Relaxed surfaces of DyIn3O6 (Ia-3)

Miller indices refer to the conventional cell with roughly a = 10.3 Å. A slab's termination, or an adsorbate's site, needn't be the most stable one. Unless it was free, the lattice is the bulk crystal's, which may come from another functional.

A (111) slab (16 Dy, 48 In and 96 O atoms), relaxed in r2SCAN:
160
Lattice="14.5436 0 0 7.2718 12.5951 0 0 0 26.3746" pbc="T T F"
O 14.669 2.114 7.714
O 9.04 11.43 7.714
O 19.922 11.646 7.714
O 3.753 1.815 8.103
O 11.095 2.342 8.103
O 6.968 8.437 8.103
O 7.113 2.236 8.159
O 9.051 5.042 8.159
O 12.71 5.043 8.233
O 5.651 5.317 8.159
O 18.365 8.485 8.233
O 12.556 11.661 8.233
Dy 0 0 8.378
In 9.113 2.938 8.558
In 5.259 3.234 8.558
In 7.443 6.424 8.558
Dy 7.16 0.08 8.721
In 11.23 0.249 8.727
In 1.872 2.745 8.727
Dy 10.894 6.161 8.721
Dy 3.761 6.354 8.721
In 8.713 9.601 8.727
In 13.051 3.027 8.804
In 19.94 9.789 8.804
In 10.64 12.374 8.804
In 14.269 6.134 9.068
O 16.102 7.101 9.067
O 12.642 7.695 9.067
In 16.641 9.291 9.068
In 12.721 9.766 9.068
O 14.887 10.394 9.067
O 9.235 0.741 9.337
O 3.296 4.227 9.337
O 9.284 7.628 9.337
O 14.971 4.116 9.581
O 10.622 10.167 9.581
O 18.037 10.907 9.581
O 1.676 0.887 9.791
O 12.937 1.008 9.791
O 7.202 10.7 9.791
O 5.599 3.132 10.65
O 9.032 3.283 10.65
O 7.184 6.18 10.65
O 6.933 0.078 10.88
O 11.009 5.965 10.88
O 3.873 6.552 10.88
O 3.985 0.003 11.079
O 12.549 3.45 11.079
O 5.282 9.143 11.079
O 14.271 6.44 11.223
O 16.374 9.139 11.223
O 12.985 9.611 11.223
In 8.875 1.18 11.464
In 3.856 4.319 11.464
In 9.084 7.096 11.464
In 16.375 7.042 11.55
In 12.454 7.488 11.55
In 14.801 10.661 11.55
Dy 7.272 4.198 11.719
Dy 14.534 4.176 11.749
Dy 10.894 10.516 11.749
Dy 18.204 10.498 11.749
In 2.048 0.845 11.863
In 5.435 1.307 11.866
In 12.788 1.351 11.863
In 10.695 4.054 11.866
In 5.686 7.235 11.866
In 6.98 10.399 11.863
O 14.86 2.03 12.25
O 8.872 11.306 12.25
O 19.899 11.854 12.25
O 10.663 1.86 12.388
O 3.551 2.43 12.388
O 16.577 5.009 12.353
O 7.601 8.304 12.388
O 10.593 8.33 12.353
O 16.461 11.852 12.353
O 7.348 2.161 12.725
O 5.47 5.151 12.725
O 8.998 5.283 12.725
O 12.818 7.312 13.65
O 16.346 7.444 13.65
O 14.467 10.434 13.65
O 5.354 0.743 14.021
O 11.223 4.265 14.021
O 14.215 4.291 13.986
O 5.238 7.586 14.021
O 18.264 10.165 13.986
O 11.152 10.735 13.986
O 1.916 0.741 14.125
O 12.944 1.289 14.125
O 6.955 10.565 14.125
In 14.836 2.196 14.512
In 16.13 5.36 14.509
In 11.121 8.542 14.509
In 9.028 11.244 14.512
In 16.38 11.289 14.509
In 19.768 11.75 14.512
Dy 3.612 2.097 14.626
Dy 10.922 2.079 14.626
Dy 7.282 8.419 14.626
Dy 14.544 8.397 14.655
In 7.014 1.935 14.824
In 9.361 5.107 14.824
In 5.44 5.553 14.824
In 12.731 5.499 14.91
In 17.959 8.276 14.91
In 12.941 11.415 14.91
O 8.83 2.984 15.151
O 5.441 3.456 15.151
O 7.544 6.155 15.151
O 16.534 3.453 15.295
O 9.267 9.146 15.295
O 17.83 12.592 15.295
O 17.942 6.043 15.494
O 10.806 6.63 15.494
O 14.882 12.517 15.494
O 14.631 6.415 15.724
O 12.784 9.312 15.724
O 16.216 9.463 15.724
O 14.613 1.895 16.583
O 8.878 11.587 16.583
O 20.14 11.708 16.583
O 3.778 1.688 16.794
O 11.193 2.428 16.794
O 6.844 8.479 16.794
O 12.531 4.968 17.038
O 18.52 8.369 17.038
O 12.58 11.854 17.038
O 6.928 2.201 17.307
In 9.094 2.829 17.307
In 5.175 3.305 17.307
O 9.173 4.9 17.307
O 5.714 5.495 17.307
In 7.546 6.461 17.307
In 11.175 0.221 17.57
In 1.875 2.807 17.57
In 13.102 2.994 17.647
In 8.765 9.568 17.57
In 19.943 9.85 17.647
In 10.585 12.346 17.647
Dy 18.054 6.241 17.654
Dy 10.921 6.434 17.654
Dy 14.655 12.515 17.654
In 14.372 6.172 17.817
In 16.556 9.361 17.817
In 12.702 9.658 17.817
Dy 0 0 17.996
O 9.259 0.934 18.142
O 3.451 4.11 18.142
O 9.105 7.552 18.142
O 16.164 7.278 18.216
O 12.765 7.553 18.216
O 14.702 10.359 18.216
O 14.848 4.158 18.272
O 10.72 10.253 18.272
O 18.063 10.78 18.272
O 1.893 0.949 18.66
O 12.775 1.165 18.66
O 7.147 10.481 18.66
